Relaxed structures from a DFT study of the gas-phase insertion TiCl4 + SiH2 → Ti(SiH2Cl)Cl3

They can include metastable forms and fragments. Learned potentials proposed many of the starting structures.

A free molecule (4 Cl, 2 H, 1 Si and 1 Ti atoms, singlet), relaxed in ωB97X-D3(BJ):
8
pbc="F F F"
Ti 0.538 0.85 -0.942
Cl -1.281 1.979 -1.279
Cl 2.1 1.633 0.338
Cl 1.061 -0.7 -2.366
Si -0.412 -0.79 0.693
H -1.559 -1.518 0.099
H 0.63 -1.74 1.147
Cl -1.077 0.287 2.31
